Relaxed structures: P4/mmm MnAl(201) on Fm-3m Cu(111)

3 cells of MnAl(201) on 12 of Cu(111), with [10-2] along [01-1]; the film is strained by +4.5% and +0.0% in the plane and −2.4% along its normal. The learned potential PET-MAD placed the film on the substrate, for up to three pairs of terminations. DFT then relaxed up to 6 Å on each side of the interface, with the rest of the substrate held and the rest of the film rigid, and the same atoms of each slab alone.

The interface (27 Al, 72 Cu and 27 Mn atoms), relaxed in r2SCAN+rVV10:
126
Lattice="-3.7859 -6.5574 0 7.5718 -4.3716 0 0 0 35.84" pbc="T T F"
Cu 1.262 -8.019 6.614
Cu 3.787 -8.019 6.614
Cu -2.523 -5.834 6.614
Cu 0.001 -5.834 6.614
Cu 2.524 -5.834 6.614
Cu 5.048 -5.834 6.614
Cu -1.261 -3.648 6.614
Cu 1.262 -3.648 6.614
Cu 3.786 -3.648 6.614
Cu 6.31 -3.648 6.614
Cu 0.001 -1.462 6.614
Cu 2.525 -1.462 6.614
Cu 3.786 -9.477 8.641
Cu 0 -7.291 8.641
Cu 2.524 -7.291 8.641
Cu 5.048 -7.291 8.641
Cu -1.262 -5.106 8.641
Cu 1.262 -5.106 8.641
Cu 3.786 -5.106 8.641
Cu 6.31 -5.106 8.641
Cu 0 -2.92 8.641
Cu 2.524 -2.92 8.641
Cu 5.048 -2.92 8.641
Cu 1.262 -0.734 8.641
Cu 0.005 -8.741 10.674
Cu 2.529 -8.741 10.674
Cu -3.781 -6.555 10.674
Cu -1.257 -6.555 10.674
Cu 1.267 -6.555 10.674
Cu 3.791 -6.555 10.674
Cu -2.519 -4.369 10.674
Cu 0.005 -4.369 10.674
Cu 2.529 -4.369 10.674
Cu 5.053 -4.369 10.674
Cu -1.257 -2.184 10.674
Cu 1.267 -2.184 10.674
Cu 1.306 -8.021 12.685
Cu 3.806 -8.011 12.719
Cu -2.503 -5.833 12.707
Cu 0.016 -5.818 12.7
Cu 2.531 -5.801 12.743
Cu 3.793 -3.651 12.718
Cu 6.332 -3.672 12.711
Cu -1.259 -3.621 12.731
Cu 1.237 -3.644 12.719
Cu 2.537 -1.467 12.694
Cu 5.04 -5.824 12.761
Cu -0.003 -1.461 12.757
Cu 3.779 -9.484 14.724
Cu -2.497 -7.29 14.739
Cu 0.068 -7.287 14.653
Cu -1.252 -5.061 14.73
Cu 2.459 -2.945 14.702
Cu 5.075 -2.935 14.699
Cu 5.04 -7.274 14.822
Cu 2.554 -7.229 14.754
Cu 1.231 -5.077 14.835
Cu 6.255 -5.115 14.853
Cu 3.775 -5.048 14.879
Cu -0.029 -2.888 14.866
Cu 3.726 -2.256 16.55
Cu -1.067 -6.546 16.626
Cu 2.463 -8.662 16.707
Cu -2.585 -4.476 16.778
Cu 0.014 -0.084 16.752
Cu 1.343 -6.524 16.891
Cu 3.888 -6.499 16.909
Cu 1.308 -2.158 16.907
Cu 2.483 -4.359 16.968
Cu -0.038 -4.308 16.996
Cu -1.252 -2.198 17.068
Cu 5.046 -4.285 17.175
Mn 3.181 -9.721 18.737
Mn 0.613 -8.257 18.71
Mn -2.045 -6.824 18.727
Al 2.933 -7.037 19.076
Al 0.462 -5.58 19.076
Al -1.983 -4.047 19.058
Mn 0.404 -2.818 19.345
Mn 5.374 -5.726 19.452
Mn 2.923 -4.287 19.509
Al 5.172 -3.267 20.596
Al 2.631 -1.819 20.601
Al 0.074 -0.391 20.639
Mn 3.772 -8.614 21.091
Mn 1.217 -7.165 21.104
Mn -1.307 -5.708 21.09
Al 3.582 -5.992 21.613
Al 1.067 -4.519 21.59
Al -1.438 -3.052 21.588
Mn 5.864 -4.932 22.448
Mn 3.361 -3.477 22.441
Mn 0.84 -2.022 22.459
Al 1.934 -8.86 23.047
Al -0.6 -7.406 23.05
Al -3.124 -5.954 23.055
Mn 4.297 -7.692 23.623
Mn 1.76 -6.232 23.63
Mn -0.761 -4.767 23.607
Al 4.08 -5.136 24.351
Al 1.556 -3.679 24.351
Al -0.968 -2.222 24.351
Mn 6.417 -4.003 24.983
Mn 3.893 -2.545 24.983
Mn 1.369 -1.088 24.983
Al 2.444 -7.97 25.616
Al -0.08 -6.512 25.616
Al -2.604 -5.055 25.616
Mn 4.781 -6.836 26.249
Mn 2.257 -5.379 26.249
Mn -0.267 -3.922 26.249
Al 4.594 -4.246 26.882
Al 2.07 -2.788 26.882
Al -0.454 -1.331 26.882
Mn 3.145 -9.67 27.514
Mn 0.621 -8.213 27.514
Mn -1.903 -6.755 27.514
Al 2.958 -7.079 28.147
Al 0.434 -5.622 28.147
Al -2.09 -4.165 28.147
Mn 5.295 -5.946 28.78
Mn 2.771 -4.489 28.78
Mn 0.247 -3.032 28.78
Al 5.108 -3.356 29.413
Al 2.584 -1.898 29.413
Al 0.06 -0.441 29.413

The strained slab of P4/mmm MnAl(201) alone (27 Al and 27 Mn atoms), relaxed in r2SCAN+rVV10:
54
Lattice="-3.7859 -6.5574 0 7.5718 -4.3716 0 0 0 24" pbc="T T F"
Mn 3.133 -9.668 6.469
Mn 0.609 -8.211 6.469
Mn -1.915 -6.754 6.469
Al 2.952 -7.066 7.049
Al 0.428 -5.609 7.049
Al -2.095 -4.152 7.049
Mn 5.319 -5.881 7.631
Mn 2.795 -4.424 7.631
Mn 0.272 -2.967 7.631
Al 5.13 -3.295 8.428
Al 2.606 -1.838 8.428
Al 0.082 -0.381 8.428
Mn 3.682 -8.716 9.097
Mn 1.158 -7.259 9.097
Mn -1.365 -5.802 9.097
Al 3.492 -6.132 9.666
Al 0.968 -4.675 9.666
Al -1.556 -3.217 9.666
Mn 5.829 -4.998 10.337
Mn 3.305 -3.541 10.337
Mn 0.782 -2.083 10.337
Al 1.859 -8.96 11.009
Al -0.665 -7.503 11.009
Al -3.188 -6.045 11.009
Mn 4.217 -7.791 11.636
Mn 1.693 -6.333 11.636
Mn -0.831 -4.876 11.636
Al 4.021 -5.216 12.316
Al 1.497 -3.759 12.316
Al -1.027 -2.302 12.316
Mn 6.358 -4.083 12.949
Mn 3.834 -2.626 12.949
Mn 1.31 -1.168 12.949
Al 2.385 -8.05 13.582
Al -0.139 -6.592 13.582
Al -2.663 -5.135 13.582
Mn 4.722 -6.916 14.215
Mn 2.198 -5.459 14.215
Mn -0.326 -4.002 14.215
Al 4.535 -4.326 14.847
Al 2.011 -2.869 14.847
Al -0.513 -1.411 14.847
Mn 3.086 -9.75 15.48
Mn 0.562 -8.293 15.48
Mn -1.962 -6.836 15.48
Al 2.899 -7.159 16.113
Al 0.375 -5.702 16.113
Al -2.149 -4.245 16.113
Mn 5.236 -6.026 16.745
Mn 2.712 -4.569 16.745
Mn 0.188 -3.112 16.745
Al 5.049 -3.436 17.378
Al 2.525 -1.978 17.378
Al 0.001 -0.521 17.378

The interface (27 Al, 72 Cu and 27 Mn atoms), relaxed in r2SCAN+rVV10:
126
Lattice="-3.7859 -6.5574 0 7.5718 -4.3716 0 0 0 35.84" pbc="T T F"
Cu 1.262 -8.019 6.612
Cu 3.787 -8.019 6.612
Cu -2.523 -5.834 6.612
Cu 0.001 -5.834 6.612
Cu 2.524 -5.834 6.612
Cu 5.048 -5.834 6.612
Cu -1.261 -3.648 6.612
Cu 1.262 -3.648 6.612
Cu 3.786 -3.648 6.612
Cu 6.31 -3.648 6.612
Cu 0.001 -1.462 6.612
Cu 2.525 -1.462 6.612
Cu 3.786 -9.477 8.639
Cu 0 -7.291 8.639
Cu 2.524 -7.291 8.639
Cu 5.048 -7.291 8.639
Cu -1.262 -5.106 8.639
Cu 1.262 -5.106 8.639
Cu 3.786 -5.106 8.639
Cu 6.31 -5.106 8.639
Cu 0 -2.92 8.639
Cu 2.524 -2.92 8.639
Cu 5.048 -2.92 8.639
Cu 1.262 -0.734 8.639
Cu 0.005 -8.741 10.672
Cu 2.529 -8.741 10.672
Cu -3.781 -6.555 10.672
Cu -1.257 -6.555 10.672
Cu 1.267 -6.555 10.672
Cu 3.791 -6.555 10.672
Cu -2.519 -4.369 10.672
Cu 0.005 -4.369 10.672
Cu 2.529 -4.369 10.672
Cu 5.053 -4.369 10.672
Cu -1.257 -2.184 10.672
Cu 1.267 -2.184 10.672
Cu 2.547 -10.211 12.71
Cu -1.219 -8.018 12.678
Cu 1.289 -8.012 12.712
Cu 3.797 -7.997 12.737
Cu -2.509 -5.825 12.7
Cu 0.007 -5.796 12.741
Cu 3.811 -3.676 12.699
Cu -1.296 -3.643 12.719
Cu 1.256 -3.648 12.715
Cu 0.005 -1.466 12.701
Cu 2.513 -5.821 12.774
Cu 5.044 -5.826 12.763
Cu 3.798 -9.456 14.744
Cu -2.469 -7.298 14.658
Cu 0.044 -7.232 14.725
Cu -0.103 -2.942 14.712
Cu 2.559 -2.937 14.656
Cu 5.054 -2.936 14.713
Cu 2.543 -7.299 14.817
Cu -1.306 -5.076 14.819
Cu 6.328 -5.102 14.783
Cu 5.01 -7.225 14.879
Cu 3.729 -5.109 14.88
Cu 1.243 -5.038 14.889
Cu 1.22 -2.341 16.521
Cu -0.064 -8.691 16.662
Cu -3.576 -6.596 16.677
Cu 2.475 -8.883 16.803
Cu -1.179 -6.559 16.821
Cu 5.048 -4.442 16.797
Cu 4.99 -8.656 16.892
Cu 1.398 -6.57 16.86
Cu -0.052 -4.447 17.009
Cu -1.193 -2.18 17.018
Cu 3.797 -6.563 17.161
Cu 2.505 -4.326 17.188
Al 1.768 -1.546 18.618
Al 6.688 -4.459 18.696
Al 4.33 -3.051 18.705
Mn -2.15 -5.425 19.046
Mn 2.944 -8.244 19.118
Mn 0.343 -6.846 19.062
Al 5.32 -7.026 19.467
Al 2.798 -5.574 19.521
Al 0.292 -4.104 19.515
Mn 2.534 -3.108 20.534
Mn 0.007 -1.656 20.53
Mn 5.05 -4.576 20.593
Al 3.63 -9.948 21.07
Al 1.114 -8.485 21.073
Al -1.423 -7.045 21.072
Mn 3.486 -7.298 21.592
Mn 0.948 -5.849 21.57
Mn -1.573 -4.391 21.558
Al 5.782 -6.25 22.394
Al 3.235 -4.783 22.392
Al 0.724 -3.33 22.381
Mn 5.606 -3.615 23.021
Mn 3.081 -2.164 23.007
Mn 0.554 -0.706 23.007
Al 4.18 -9.006 23.589
Al 1.653 -7.545 23.591
Al -0.872 -6.092 23.587
Mn 3.971 -6.449 24.304
Mn 1.447 -4.991 24.304
Mn -1.077 -3.534 24.304
Al 6.308 -5.315 24.937
Al 3.784 -3.858 24.937
Al 1.26 -2.401 24.937
Mn 2.335 -9.282 25.569
Mn -0.189 -7.825 25.569
Mn -2.713 -6.368 25.569
Al 4.672 -8.149 26.202
Al 2.148 -6.692 26.202
Al -0.376 -5.234 26.202
Mn 4.485 -5.558 26.835
Mn 1.961 -4.101 26.835
Mn -0.563 -2.644 26.835
Al 6.822 -4.425 27.468
Al 4.298 -2.968 27.468
Al 1.774 -1.511 27.468
Mn 2.849 -8.392 28.1
Mn 0.325 -6.935 28.1
Mn -2.199 -5.478 28.1
Al 5.186 -7.259 28.733
Al 2.662 -5.801 28.733
Al 0.138 -4.344 28.733
Mn 4.999 -4.668 29.366
Mn 2.475 -3.211 29.366
Mn -0.049 -1.754 29.366

The strained slab of P4/mmm MnAl(201) alone (27 Al and 27 Mn atoms), relaxed in r2SCAN+rVV10:
54
Lattice="-3.7859 -6.5574 0 7.5718 -4.3716 0 0 0 24" pbc="T T F"
Al 6.815 -4.426 6.525
Al 4.291 -2.969 6.525
Al 1.767 -1.511 6.525
Mn 2.835 -8.405 7.116
Mn 0.311 -6.948 7.116
Mn -2.213 -5.491 7.116
Al 5.21 -7.205 7.669
Al 2.686 -5.748 7.669
Al 0.162 -4.291 7.669
Mn 5.002 -4.652 8.4
Mn 2.478 -3.195 8.4
Mn -0.046 -1.737 8.4
Al 3.55 -10.08 9.082
Al 1.026 -8.623 9.082
Al -1.498 -7.166 9.082
Mn 3.383 -7.456 9.713
Mn 0.859 -5.999 9.713
Mn -1.665 -4.542 9.713
Al 5.715 -6.331 10.337
Al 3.191 -4.873 10.337
Al 0.667 -3.416 10.337
Mn 5.524 -3.747 11.009
Mn 3.001 -2.289 11.009
Mn 0.476 -0.832 11.009
Al 4.083 -9.157 11.637
Al 1.559 -7.7 11.637
Al -0.965 -6.243 11.637
Mn 3.895 -6.569 12.316
Mn 1.371 -5.112 12.316
Mn -1.153 -3.654 12.316
Al 6.232 -5.435 12.949
Al 3.708 -3.978 12.949
Al 1.184 -2.521 12.949
Mn 2.259 -9.402 13.582
Mn -0.265 -7.945 13.582
Mn -2.789 -6.488 13.582
Al 4.596 -8.269 14.215
Al 2.072 -6.812 14.215
Al -0.452 -5.355 14.215
Mn 4.409 -5.679 14.847
Mn 1.885 -4.221 14.847
Mn -0.639 -2.764 14.847
Al 6.746 -4.545 15.48
Al 4.222 -3.088 15.48
Al 1.698 -1.631 15.48
Mn 2.773 -8.512 16.113
Mn 0.249 -7.055 16.113
Mn -2.275 -5.598 16.113
Al 5.11 -7.379 16.745
Al 2.586 -5.922 16.745
Al 0.062 -4.465 16.745
Mn 4.923 -4.788 17.378
Mn 2.399 -3.331 17.378
Mn -0.125 -1.874 17.378
